Relaxed point defects in Al4O4C (Cmc21)

Each is one defect in a periodic cell, named by the atoms that it adds and removes. Nearby atoms may have rearranged, and its site needn't be the most stable one. Unless it was free, the lattice is the bulk crystal's, which may come from another functional.

O in place of one Al atom (Al31C8O33, charge +1, atomic moments summing to 1.3 μB), loosely relaxed in r2SCAN:
72
Lattice="5.7378 8.5386 0 5.7378 -8.5386 0 5.7378 0 -9.0947" pbc="T T T"
Al 13.025 -5.69 -9.083
Al 9.968 -5.602 -9.085
Al 10.301 -1.533 -9.083
Al 7.08 -1.316 -9.063
Al 9.961 2.826 -9.078
Al 13.069 2.864 -9.022
O 8.64 -4.703 -8.259
O 8.637 3.733 -8.262
O 5.719 -0.484 -8.196
C 11.496 -5.94 -7.98
O 13.515 -2.284 -8.042
C 14.345 -1.398 -7.991
O 11.154 -0.594 -7.952
C 11.494 2.621 -7.98
C 8.579 -1.588 -7.913
Al 8.673 -3.388 -7.121
Al 5.736 0.896 -7.102
Al 11.359 0.882 -7.12
Al 8.529 4.73 -6.915
Al 11.41 -4.837 -6.385
Al 11.524 3.783 -6.413
Al 8.607 -0.442 -6.302
O 10.091 -3.682 -6.073
O 7.167 -3.634 -6.125
Al 14.27 -0.289 -6.135
O 4.259 0.621 -6.066
O 10.074 4.886 -6.126
O 7.142 0.551 -6.04
O 9.91 0.747 -6.034
O 12.839 0.663 -6.04
O 7.119 4.682 -5.944
O 8.563 6.838 -5.097
O 8.639 -1.635 -4.956
O 5.686 2.611 -4.958
O 11.44 2.741 -4.937
Al 7.31 -2.827 -4.475
Al 9.93 -2.839 -4.474
Al 9.945 5.707 -4.464
Al 4.415 1.445 -4.43
Al 6.99 1.392 -4.44
Al 10.101 1.532 -4.443
Al 12.712 1.541 -4.437
Al 7.278 5.661 -4.43
O 8.623 -3.778 -3.706
O 5.67 0.487 -3.655
O 11.422 0.595 -3.675
O 8.629 4.826 -3.645
C 8.574 -6.875 -3.435
C 5.754 -2.589 -3.43
C 11.476 -2.559 -3.41
C 8.532 1.713 -3.431
Al 8.608 -5.117 -2.587
Al 11.473 -0.793 -2.638
Al 8.594 3.414 -2.586
Al 5.804 -0.857 -2.514
Al 5.702 -3.782 -1.858
Al 2.91 0.513 -1.847
Al 8.52 0.571 -1.835
Al 5.751 4.814 -1.834
O 10.126 3.521 -1.682
O 7.159 -4.835 -1.559
O 1.443 -0.507 -1.554
O 7.207 -0.496 -1.578
O 10.005 -0.486 -1.602
O 4.348 3.72 -1.553
O 4.273 -0.603 -1.52
O 7.159 3.755 -1.514
O 2.888 1.655 -0.452
O 5.337 -3 -0.354
O 8.639 1.68 -0.389
O 5.741 5.982 -0.42
Al 10.271 -1.281 -0.097

O in place of one Al atom (Al31C8O33, charge +3, atomic moments summing to 1.2 μB), loosely relaxed in r2SCAN:
72
Lattice="5.7378 8.5386 0 5.7378 -8.5386 0 5.7378 0 -9.0947" pbc="T T T"
O 11.48 5.831 -9.089
Al 9.897 -5.698 -8.979
Al 13.049 -5.667 -8.979
Al 10.181 -1.413 -8.954
Al 12.788 -1.41 -8.962
Al 7.023 -1.508 -8.888
Al 15.944 -1.503 -8.887
O 8.474 -4.807 -8.294
O 5.747 -0.363 -8.288
O 8.656 3.859 -8.315
O 11.487 -0.45 -8.166
C 11.474 -5.898 -7.957
C 11.468 2.605 -7.991
C 8.631 -1.663 -7.909
C 14.334 -1.618 -7.903
Al 8.528 -3.443 -7.203
Al 8.625 5.159 -7.172
Al 5.747 0.909 -7.108
Al 11.537 0.84 -7.026
Al 11.466 -4.8 -6.391
Al 8.595 -0.479 -6.386
Al 14.393 -0.474 -6.36
Al 11.419 3.799 -6.355
O 7.108 -3.7 -6.078
O 10.028 -3.733 -6.133
O 7.214 0.614 -6.055
O 7.128 4.855 -6.12
O 4.297 0.611 -6.032
O 10.033 0.604 -6.034
O 12.979 0.608 -5.993
O 10.02 4.841 -6.034
O 8.555 -1.606 -4.938
O 11.478 2.649 -4.944
O 5.75 2.661 -4.919
O 8.637 6.938 -4.911
Al 9.724 -2.895 -4.638
Al 7.449 5.666 -4.617
Al 7.205 -2.82 -4.481
Al 10.182 1.469 -4.477
Al 12.797 1.495 -4.458
Al 4.477 1.419 -4.431
Al 7.022 1.409 -4.447
Al 9.959 5.718 -4.439
O 8.544 -3.783 -3.72
O 8.605 4.766 -3.674
C 11.449 -2.78 -3.566
O 5.75 0.488 -3.626
O 11.493 0.53 -3.622
C 5.725 -2.604 -3.354
C 8.621 1.559 -3.368
C 8.619 -6.958 -3.345
Al 8.492 -5.088 -2.58
Al 8.694 3.428 -2.572
Al 5.744 -0.863 -2.516
O 5.757 5.318 -2.461
Al 11.498 -0.315 -2.148
Al 5.726 -3.731 -1.755
O 7.189 3.14 -1.775
O 4.268 3.319 -1.774
Al 2.959 0.518 -1.664
Al 8.572 0.458 -1.717
O 4.344 -4.858 -1.5
O 7.091 -4.876 -1.519
O 9.976 -0.668 -1.476
O 4.318 -0.575 -1.454
O 7.187 -0.593 -1.47
O 1.541 -0.607 -1.441
O 5.746 -2.62 -0.333
O 8.695 1.515 -0.287
O 2.874 1.629 -0.272
Al 7.297 2.695 -0.085
Al 4.196 2.952 -0.074

O in place of one Al atom (Al31C8O33, charge -1), loosely relaxed in r2SCAN:
72
Lattice="5.7378 8.5386 0 5.7378 -8.5386 0 5.7378 0 -9.0947" pbc="T T T"
Al 12.966 -5.696 -9.053
Al 13.014 2.843 -9.051
Al 7.109 -1.392 -9.03
Al 9.896 2.851 -9.027
Al 10.35 -1.465 -8.922
O 8.574 -4.729 -8.273
O 5.679 -0.576 -8.223
O 8.553 3.714 -8.21
C 14.535 -1.963 -8.103
C 11.418 -5.996 -7.988
C 8.625 -1.615 -7.961
O 11.487 -0.595 -7.972
C 11.452 2.624 -7.97
O 14.265 -0.746 -7.779
Al 8.581 -3.365 -7.167
Al 5.678 0.811 -7.135
Al 11.426 0.855 -7.125
Al 8.514 4.955 -7.029
Al 11.386 -4.844 -6.414
Al 8.596 -0.5 -6.388
Al 11.463 3.761 -6.381
O 7.118 -3.683 -6.089
O 10.009 -3.745 -6.084
Al 14.215 -0.259 -6.077
O 7.13 0.525 -6.085
O 9.944 0.656 -6.057
O 7.059 4.765 -6.062
O 10.026 4.839 -6.086
O 4.26 0.597 -5.993
O 12.857 0.79 -5.957
O 8.511 6.842 -5.06
O 8.588 -1.652 -4.972
O 5.717 2.627 -4.947
O 11.395 2.744 -4.879
Al 9.872 -2.865 -4.506
Al 7.254 -2.836 -4.471
Al 7.01 1.361 -4.484
Al 10.112 1.46 -4.471
Al 7.223 5.634 -4.494
Al 9.885 5.673 -4.465
Al 4.431 1.463 -4.404
Al 12.713 1.593 -4.367
O 8.572 -3.775 -3.677
O 11.449 0.578 -3.654
O 8.551 4.769 -3.686
O 5.693 0.503 -3.64
C 11.431 -2.582 -3.452
C 8.551 1.656 -3.465
C 8.595 -6.862 -3.383
C 5.689 -2.589 -3.426
Al 11.511 -0.823 -2.629
Al 8.571 3.356 -2.62
Al 8.575 -5.107 -2.544
Al 5.798 -0.858 -2.494
Al 8.555 0.511 -1.858
Al 5.746 4.773 -1.888
Al 5.658 -3.748 -1.823
Al 2.932 0.497 -1.789
O 7.284 -0.608 -1.678
O 10.073 3.556 -1.678
O 1.483 -0.555 -1.554
O 10.059 -0.505 -1.606
O 7.109 3.669 -1.582
O 7.106 -4.84 -1.542
O 4.306 3.745 -1.517
O 4.346 -0.532 -1.446
O 8.588 1.69 -0.466
O 5.844 5.914 -0.507
O 2.844 1.671 -0.427
O 5.35 -2.956 -0.326
Al 10.269 -1.458 -0.167
Al 4.163 -5.623 -0.003

O in place of one Al atom (Al31C8O33, charge -3), loosely relaxed in r2SCAN:
72
Lattice="5.7378 8.5386 0 5.7378 -8.5386 0 5.7378 0 -9.0947" pbc="T T T"
Al 9.876 -5.685 -8.978
Al 13.053 -5.687 -8.979
Al 10.158 -1.411 -8.98
Al 12.794 -1.415 -8.983
Al 7.043 -1.333 -9.008
Al 15.907 -1.336 -9.007
Al 9.947 2.858 -8.992
Al 12.98 2.855 -8.998
O 8.57 -4.779 -8.164
O 8.618 3.751 -8.151
O 5.737 -0.46 -8.096
O 11.478 -0.539 -8.136
C 11.464 -5.899 -7.948
C 8.593 -1.675 -7.946
C 14.358 -1.679 -7.946
C 11.465 2.532 -7.875
Al 8.559 -3.415 -7.092
Al 8.637 5.121 -7.088
Al 11.473 0.817 -7.014
Al 5.733 0.931 -7.04
Al 11.466 -4.771 -6.319
Al 8.605 -0.552 -6.344
Al 14.34 -0.555 -6.344
Al 11.468 3.659 -6.314
O 10.013 -3.744 -6.108
O 7.229 0.564 -6.054
O 7.176 4.802 -6.109
O 7.113 -3.764 -6.03
O 10.021 0.5 -5.969
O 12.928 0.504 -5.971
O 4.243 0.557 -6.049
O 10.082 4.77 -6.025
O 8.506 -1.716 -4.998
O 5.736 2.482 -5.047
O 8.686 6.822 -4.995
O 11.474 2.542 -4.894
Al 9.96 -2.888 -4.495
Al 7.23 5.653 -4.495
Al 7.285 -2.909 -4.437
Al 4.42 1.378 -4.443
Al 7.053 1.377 -4.445
Al 9.906 5.627 -4.434
Al 10.178 1.321 -4.343
Al 12.773 1.325 -4.344
C 11.463 -1.959 -3.902
O 5.726 4.844 -3.845
O 5.737 0.433 -3.663
O 8.621 -3.742 -3.622
O 8.568 4.794 -3.621
C 8.626 -6.872 -3.386
C 5.727 -2.646 -3.375
O 11.477 0.558 -3.414
C 8.586 1.661 -3.388
Al 8.686 -5.11 -2.526
Al 5.735 -0.9 -2.53
Al 8.508 3.422 -2.529
Al 11.473 -0.959 -2.295
Al 5.728 -3.797 -1.789
Al 2.916 0.592 -1.759
Al 8.555 0.591 -1.758
O 4.313 -4.855 -1.497
O 7.139 -4.86 -1.499
O 7.172 -0.554 -1.48
O 4.306 -0.544 -1.474
O 1.537 -0.447 -1.453
O 7.189 3.505 -1.466
O 9.941 -0.439 -1.446
O 4.253 3.537 -1.448
O 5.738 6.282 -0.683
O 5.735 -2.61 -0.4
O 2.852 1.586 -0.259
O 8.607 1.586 -0.257

O in place of one Al atom (Al31C8O33, charge -5), loosely relaxed in r2SCAN:
72
Lattice="5.7378 8.5386 0 5.7378 -8.5386 0 5.7378 0 -9.0947" pbc="T T T"
Al 9.884 -5.626 -9.018
Al 13.001 -5.608 -8.987
Al 7.077 -1.411 -9.006
Al 15.895 -1.369 -8.995
Al 10.258 -1.517 -8.875
Al 9.909 2.825 -8.944
O 8.568 -4.8 -8.252
O 5.793 -0.431 -8.264
O 8.606 3.744 -8.142
C 11.466 -5.929 -7.943
C 8.569 -1.69 -7.917
C 14.5 -1.689 -7.869
O 11.358 -0.655 -7.913
C 11.473 2.53 -7.932
Al 8.51 -3.481 -7.131
Al 11.462 0.786 -7.072
Al 5.721 0.871 -7.116
Al 8.644 5.171 -7.099
Al 11.471 -4.782 -6.386
Al 14.346 -0.565 -6.399
Al 8.618 -0.549 -6.363
Al 11.527 3.727 -6.337
O 7.146 -3.766 -6.073
O 7.176 0.532 -6.058
O 4.255 0.6 -6.064
O 10.037 -3.76 -6.048
O 9.963 0.608 -6.013
O 12.965 0.563 -6.007
O 10.041 4.718 -5.963
O 7.149 4.809 -6.035
O 5.728 2.613 -4.954
O 8.702 -1.617 -4.913
O 11.497 2.571 -4.907
O 8.582 6.88 -4.894
Al 9.905 -2.903 -4.487
Al 4.413 1.402 -4.464
Al 7.037 1.374 -4.453
Al 7.295 5.659 -4.453
Al 10.163 1.397 -4.428
Al 12.8 1.391 -4.434
Al 9.932 5.666 -4.411
Al 7.446 -2.321 -3.745
O 5.691 0.471 -3.707
O 11.494 0.454 -3.642
O 8.574 4.758 -3.612
O 8.626 -3.68 -3.513
C 8.617 -6.849 -3.365
C 11.467 -2.647 -3.406
C 8.598 1.651 -3.441
C 5.621 -2.505 -3.271
Al 8.597 3.34 -2.576
Al 8.581 -5.103 -2.499
O 7.682 -1.09 -2.465
Al 11.465 -0.902 -2.525
Al 5.911 -0.602 -2.274
Al 5.624 -3.717 -1.772
Al 8.453 0.411 -1.815
Al 2.92 0.504 -1.764
Al 5.762 4.748 -1.79
O 7.111 3.595 -1.567
O 10.083 3.556 -1.617
O 7.115 -4.804 -1.495
O 1.506 -0.592 -1.543
O 10.062 -0.538 -1.501
O 4.323 3.697 -1.456
O 4.304 -0.526 -1.364
O 6.689 0.806 -1.263
O 5.78 5.952 -0.451
O 8.8 1.575 -0.393
O 2.813 1.691 -0.401
O 5.34 -2.96 -0.259
Al 7.108 2.27 -0.226

O in place of one Al atom (Al31C8O33, charge +2, atomic moments summing to 1.9 μB), loosely relaxed in r2SCAN:
72
Lattice="5.7378 8.5386 0 5.7378 -8.5386 0 5.7378 0 -9.0947" pbc="T T T"
Al 13.023 -5.739 -9.075
Al 7.086 -1.311 -9.065
Al 9.947 2.813 -9.063
Al 9.916 -5.681 -9.049
Al 13.038 2.869 -9.002
O 8.625 -4.724 -8.226
O 5.737 -0.461 -8.2
O 8.614 3.682 -8.229
C 11.477 -5.928 -7.982
O 13.641 -2.347 -8.011
C 14.326 -1.354 -8.032
O 11.158 -0.585 -7.969
C 11.472 2.635 -7.954
C 8.618 -1.614 -7.94
Al 8.666 -3.4 -7.098
Al 5.743 0.904 -7.095
Al 11.352 0.888 -7.114
Al 8.523 4.706 -6.901
Al 11.401 -4.846 -6.368
Al 11.513 3.796 -6.388
Al 8.619 -0.447 -6.319
O 10.083 -3.689 -6.054
O 7.148 -3.603 -6.087
Al 14.248 -0.273 -6.144
O 4.258 0.602 -6.08
O 7.164 0.554 -6.058
O 10.06 4.894 -6.086
O 9.915 0.74 -6.025
O 12.83 0.688 -6.042
O 7.106 4.679 -5.934
O 8.528 6.854 -5.094
O 5.693 2.591 -4.954
O 8.655 -1.617 -4.948
O 11.438 2.771 -4.904
Al 7.373 -2.801 -4.461
Al 9.944 -2.835 -4.46
Al 7.009 1.39 -4.458
Al 9.859 5.735 -4.465
Al 4.422 1.421 -4.445
Al 10.107 1.537 -4.437
Al 12.717 1.557 -4.437
Al 7.237 5.666 -4.425
O 8.63 -3.76 -3.67
O 5.693 0.438 -3.701
O 11.435 0.607 -3.674
O 8.596 4.85 -3.615
C 8.589 -6.871 -3.452
C 5.739 -2.674 -3.457
C 11.461 -2.553 -3.386
C 8.534 1.733 -3.429
Al 8.631 -5.133 -2.585
Al 11.484 -0.781 -2.642
Al 8.56 3.427 -2.565
Al 5.807 -0.815 -2.487
Al 5.712 -3.916 -1.897
Al 2.892 0.528 -1.871
Al 8.538 0.576 -1.852
Al 5.736 4.819 -1.814
O 7.152 -4.916 -1.573
O 4.274 -0.57 -1.569
O 7.264 -0.56 -1.635
O 1.455 -0.515 -1.559
O 10.032 -0.441 -1.604
O 10.077 3.528 -1.616
O 4.339 3.718 -1.529
O 7.138 3.753 -1.491
O 5.492 -2.79 -0.622
O 2.892 1.623 -0.443
O 8.589 1.648 -0.37
O 5.735 5.997 -0.413
Al 10.284 -1.243 -0.107
Al 4.551 -1.487 -0.03

O in place of one Al atom (Al31C8O33, charge +4, atomic moments summing to 1.9 μB), loosely relaxed in r2SCAN:
72
Lattice="5.7378 8.5386 0 5.7378 -8.5386 0 5.7378 0 -9.0947" pbc="T T T"
Al 9.848 -5.689 -9.032
Al 13.099 -5.682 -9.032
Al 12.777 -1.446 -8.953
Al 7.033 -1.406 -8.916
Al 10.189 -1.443 -8.942
Al 15.919 -1.397 -8.921
O 5.74 -0.189 -8.352
O 8.537 -4.738 -8.312
O 8.655 3.828 -8.311
O 11.488 -0.539 -8.117
C 11.475 -5.904 -8.007
C 11.471 2.603 -7.963
C 8.615 -1.613 -7.907
C 14.343 -1.608 -7.903
Al 8.53 -3.401 -7.207
Al 8.662 5.149 -7.19
Al 11.491 0.872 -7.104
Al 5.743 0.872 -6.987
Al 8.627 -0.468 -6.359
Al 14.338 -0.468 -6.351
Al 11.463 3.81 -6.43
Al 11.472 -4.831 -6.331
O 7.14 -3.666 -6.081
O 10.068 -3.735 -6.15
O 7.128 4.816 -6.134
O 10.052 4.87 -6.068
O 4.279 0.595 -6.01
O 7.21 0.6 -6.014
O 10.02 0.622 -6.027
O 12.95 0.626 -6.023
O 8.599 -1.62 -4.93
O 5.74 2.614 -4.922
O 11.476 2.714 -4.945
O 8.611 6.927 -4.918
Al 9.729 -2.928 -4.646
Al 7.472 5.626 -4.63
Al 7.222 -2.83 -4.479
Al 10.183 1.527 -4.509
Al 12.775 1.536 -4.511
Al 9.979 5.71 -4.468
Al 4.46 1.383 -4.4
Al 7.027 1.385 -4.401
O 8.566 -3.814 -3.717
O 8.63 4.739 -3.699
O 5.744 0.478 -3.599
O 11.484 0.582 -3.647
C 11.461 -2.972 -3.47
C 8.596 -6.977 -3.357
C 5.735 -2.604 -3.362
C 8.627 1.566 -3.361
Al 8.5 -5.111 -2.568
Al 8.704 3.423 -2.571
Al 5.741 -0.883 -2.5
O 5.735 5.064 -2.42
Al 11.483 -0.206 -2.155
Al 5.733 -3.743 -1.783
Al 2.965 0.496 -1.682
Al 8.525 0.489 -1.699
O 7.212 3.219 -1.732
O 4.255 3.26 -1.728
O 4.37 -4.884 -1.526
O 7.093 -4.89 -1.531
O 1.523 -0.587 -1.48
O 7.176 -0.607 -1.452
O 9.964 -0.595 -1.492
O 4.313 -0.602 -1.443
O 5.742 -2.677 -0.327
O 2.844 1.577 -0.276
O 8.648 1.551 -0.277
Al 7.249 2.796 -0.015
Al 4.227 2.854 -0.011
O 5.735 5.981 -0.024

O in place of one Al atom (Al31C8O33, charge -2, atomic moments summing to 0.5 μB), loosely relaxed in r2SCAN:
72
Lattice="5.7378 8.5386 0 5.7378 -8.5386 0 5.7378 0 -9.0947" pbc="T T T"
Al 12.983 -5.685 -9.021
Al 7.084 -1.377 -9.028
Al 9.898 2.849 -8.997
Al 13.015 2.864 -9.045
Al 10.319 -1.469 -8.934
O 8.573 -4.704 -8.267
C 14.45 -2.092 -8.199
O 5.714 -0.546 -8.202
O 8.566 3.637 -8.116
C 11.414 -5.974 -7.983
C 8.607 -1.605 -7.959
O 14.405 -0.666 -8.006
O 11.455 -0.601 -7.997
C 11.469 2.609 -7.959
Al 8.579 -3.346 -7.156
Al 5.68 0.833 -7.128
Al 11.451 0.83 -7.125
Al 8.529 4.987 -7.032
Al 11.397 -4.831 -6.401
Al 8.598 -0.488 -6.388
Al 11.466 3.741 -6.366
Al 14.267 -0.348 -6.302
O 7.117 -3.685 -6.082
O 10.011 -3.73 -6.078
O 7.144 0.551 -6.08
O 4.258 0.594 -6.01
O 9.962 0.646 -6.05
O 12.895 0.687 -5.984
O 7.074 4.743 -6.025
O 10.02 4.761 -6.024
O 8.536 6.837 -5.121
O 8.582 -1.649 -4.972
O 5.695 2.62 -4.948
O 11.452 2.682 -4.897
Al 9.872 -2.856 -4.496
Al 7.257 -2.839 -4.465
Al 7.005 1.376 -4.476
Al 10.128 1.453 -4.461
Al 7.229 5.664 -4.495
Al 9.882 5.671 -4.469
Al 4.405 1.439 -4.426
Al 12.747 1.496 -4.397
O 8.574 -3.772 -3.665
O 5.681 0.492 -3.667
O 11.449 0.541 -3.648
O 8.545 4.822 -3.635
C 8.556 1.676 -3.463
C 8.594 -6.851 -3.376
C 5.691 -2.594 -3.424
C 11.428 -2.573 -3.447
Al 11.481 -0.833 -2.572
Al 8.561 3.377 -2.608
Al 8.577 -5.105 -2.526
Al 5.784 -0.854 -2.51
Al 5.724 4.807 -1.858
Al 5.662 -3.747 -1.817
Al 2.925 0.506 -1.796
Al 8.562 0.523 -1.83
O 7.258 -0.557 -1.717
O 10.083 3.55 -1.69
O 7.097 3.697 -1.567
O 7.116 -4.823 -1.511
O 1.484 -0.541 -1.55
O 4.33 -0.54 -1.463
O 10.054 -0.482 -1.548
O 4.306 3.741 -1.492
O 8.587 1.738 -0.478
O 5.823 5.97 -0.511
O 2.849 1.67 -0.429
O 5.278 -2.975 -0.333
Al 4.167 -5.592 -0.001
Al 10.183 -1.417 -0.039

O in place of one Al atom (Al31C8O33, charge -4, atomic moments summing to 0.5 μB), loosely relaxed in r2SCAN:
72
Lattice="5.7378 8.5386 0 5.7378 -8.5386 0 5.7378 0 -9.0947" pbc="T T T"
Al 15.935 -1.355 -9.072
Al 9.892 -5.638 -9.034
Al 12.989 -5.623 -9.004
Al 7.093 -1.428 -8.996
Al 9.91 2.816 -8.964
Al 10.3 -1.526 -8.846
O 8.532 -4.837 -8.286
O 5.772 -0.488 -8.218
O 8.595 3.76 -8.174
C 11.463 -5.946 -7.947
C 8.595 -1.695 -7.909
O 11.488 -0.696 -7.92
C 11.46 2.526 -7.939
C 14.566 -1.692 -7.818
Al 8.503 -3.506 -7.156
Al 11.452 0.778 -7.098
Al 5.726 0.862 -7.11
Al 8.614 5.098 -7.058
Al 11.444 -4.794 -6.396
Al 11.524 3.721 -6.355
Al 8.601 -0.567 -6.344
Al 14.308 -0.501 -6.331
O 7.141 -3.782 -6.112
O 10.017 -3.769 -6.058
O 7.175 0.532 -6.061
O 4.256 0.578 -6.059
O 7.125 4.815 -6.054
O 9.97 0.574 -6.032
O 12.95 0.602 -6.007
O 10.059 4.788 -6.007
O 5.72 2.609 -4.964
O 8.682 -1.602 -4.873
O 11.464 2.596 -4.907
O 8.576 6.874 -4.928
Al 9.886 -2.906 -4.494
Al 4.415 1.402 -4.453
Al 7.031 1.379 -4.46
Al 7.288 5.653 -4.457
Al 10.156 1.388 -4.45
Al 12.781 1.435 -4.426
Al 9.947 5.681 -4.407
Al 7.451 -2.296 -3.678
O 5.695 0.47 -3.704
O 11.493 0.464 -3.655
O 8.586 4.755 -3.651
O 8.618 -3.673 -3.501
C 8.595 1.656 -3.458
C 8.612 -6.858 -3.364
C 11.461 -2.648 -3.417
C 5.617 -2.487 -3.248
Al 11.478 -0.897 -2.554
Al 8.6 3.349 -2.598
Al 8.578 -5.107 -2.504
O 7.675 -1.095 -2.367
Al 5.907 -0.563 -2.245
Al 5.617 -3.718 -1.761
Al 2.92 0.495 -1.753
Al 8.442 0.453 -1.833
Al 5.763 4.741 -1.805
O 10.078 3.55 -1.627
O 7.131 3.621 -1.574
O 7.111 -4.805 -1.501
O 1.5 -0.601 -1.531
O 10.063 -0.532 -1.53
O 4.323 3.696 -1.465
O 4.317 -0.516 -1.323
O 6.686 0.867 -1.268
O 8.82 1.539 -0.378
O 2.806 1.687 -0.399
O 5.765 5.942 -0.447
O 5.351 -2.997 -0.219
Al 7.143 2.325 -0.199

C in place of one O atom (Al32C9O31, charge -2), loosely relaxed in r2SCAN:
72
Lattice="5.7378 8.5386 0 5.7378 -8.5386 0 5.7378 0 -9.0947" pbc="T T T"
Al 10.005 3.064 -9.056
Al 12.944 3.065 -9.056
Al 9.891 -5.657 -9.017
Al 13.057 -5.656 -9.016
Al 7.003 -1.543 -8.956
Al 15.945 -1.543 -8.956
Al 10.157 -1.382 -8.995
Al 12.791 -1.383 -8.995
O 8.607 -4.69 -8.245
O 11.475 -0.509 -8.182
O 5.736 -0.436 -8.213
O 8.604 3.848 -8.244
C 11.474 -5.893 -7.968
C 8.636 -1.612 -7.923
C 14.312 -1.613 -7.923
C 11.474 2.55 -7.949
Al 8.582 -3.356 -7.119
Al 5.736 0.89 -7.126
Al 11.474 0.854 -7.098
Al 8.628 5.182 -7.119
Al 11.474 -4.774 -6.368
Al 8.605 -0.507 -6.356
Al 14.342 -0.508 -6.357
Al 11.474 3.762 -6.434
O 10.05 -3.712 -6.065
O 4.272 0.59 -6.059
O 7.201 0.591 -6.059
O 7.16 4.826 -6.064
O 7.151 -3.72 -6.047
O 10.028 0.537 -6.032
O 12.92 0.537 -6.033
O 10.059 4.818 -6.047
O 5.736 2.614 -4.953
O 11.474 2.596 -4.964
O 8.582 -1.661 -4.944
O 8.627 6.877 -4.944
Al 7.286 -2.874 -4.465
Al 9.913 -2.861 -4.463
Al 4.42 1.41 -4.454
Al 7.052 1.41 -4.454
Al 7.295 5.678 -4.463
Al 9.924 5.664 -4.465
Al 10.181 1.377 -4.447
Al 12.768 1.378 -4.448
O 8.593 -3.787 -3.665
O 5.736 0.497 -3.653
O 8.617 4.752 -3.666
O 11.476 0.491 -3.59
C 8.588 -6.915 -3.419
C 5.736 -2.59 -3.407
C 11.473 -2.584 -3.442
C 8.623 1.624 -3.419
Al 8.591 -5.177 -2.593
Al 8.619 3.362 -2.593
Al 5.736 -0.853 -2.539
Al 11.474 -0.898 -2.464
Al 5.736 -3.736 -1.822
Al 2.856 0.537 -1.77
Al 8.616 0.537 -1.771
Al 5.736 4.781 -1.816
O 4.35 3.582 -1.681
O 7.122 3.583 -1.681
O 4.337 -4.828 -1.54
O 7.136 -4.828 -1.54
O 1.477 -0.557 -1.471
O 9.994 -0.558 -1.472
O 4.28 -0.547 -1.504
O 7.192 -0.547 -1.504
O 5.736 -2.591 -0.421
O 2.891 1.728 -0.414
O 8.581 1.728 -0.415
C 5.736 5.569 -0.11

C in place of one Al atom (Al31C9O32, charge +1), loosely relaxed in r2SCAN:
72
Lattice="5.7378 8.5386 0 5.7378 -8.5386 0 5.7378 0 -9.0947" pbc="T T T"
Al 15.812 -1.432 -9.075
Al 13.03 -5.69 -9.006
Al 9.933 -5.641 -8.988
Al 7.006 -1.433 -8.981
Al 10.234 -1.421 -8.974
C 12.777 -1.266 -8.991
Al 9.914 2.881 -9.024
Al 13.041 2.901 -9.011
O 11.736 -0.565 -8.273
O 8.609 -4.756 -8.173
C 14.028 -1.572 -8.172
O 8.597 3.815 -8.239
O 5.633 -0.588 -8.145
C 8.635 -1.669 -7.966
C 11.473 2.597 -7.983
C 11.479 -5.98 -7.949
Al 8.488 5.176 -7.157
Al 8.606 -3.404 -7.073
Al 5.721 0.82 -7.084
Al 11.526 0.878 -7.134
Al 11.449 -4.848 -6.354
Al 8.618 -0.539 -6.368
Al 14.271 -0.492 -6.415
Al 11.444 3.769 -6.406
O 10.054 4.936 -6.185
O 7.118 -3.694 -6.061
O 10.056 0.523 -6.11
O 12.932 0.609 -6.063
O 7.103 4.795 -6.077
O 10.064 -3.74 -6.046
O 4.257 0.497 -6.046
O 7.198 0.522 -6.042
O 8.574 6.835 -5.081
O 8.622 -1.68 -4.961
O 11.434 2.622 -4.98
O 5.724 2.544 -4.95
Al 7.298 -2.864 -4.459
Al 9.927 -2.886 -4.453
Al 10.157 1.38 -4.48
Al 12.779 1.433 -4.452
Al 7.287 5.641 -4.488
Al 9.929 5.698 -4.52
Al 4.424 1.34 -4.432
Al 7.055 1.379 -4.437
O 11.476 0.499 -3.661
O 8.641 4.757 -3.704
O 8.6 -3.789 -3.65
O 5.768 0.485 -3.558
C 8.603 -6.914 -3.388
C 5.74 -2.582 -3.395
C 11.491 -2.611 -3.411
C 8.613 1.653 -3.372
Al 8.621 -5.161 -2.563
Al 11.484 -0.868 -2.57
Al 5.73 -0.886 -2.473
Al 8.649 3.439 -2.545
Al 5.828 -3.709 -1.8
Al 2.855 0.506 -1.775
Al 5.741 4.782 -1.832
Al 8.621 0.539 -1.749
O 7.155 -4.86 -1.519
O 4.361 -4.719 -1.46
O 1.432 -0.563 -1.471
O 9.995 -0.574 -1.547
O 4.349 3.683 -1.539
O 7.177 3.743 -1.514
O 4.287 -0.567 -1.444
O 7.178 -0.613 -1.197
O 2.873 1.659 -0.381
O 8.627 1.7 -0.394
O 5.677 5.907 -0.402
O 5.996 -2.462 -0.34
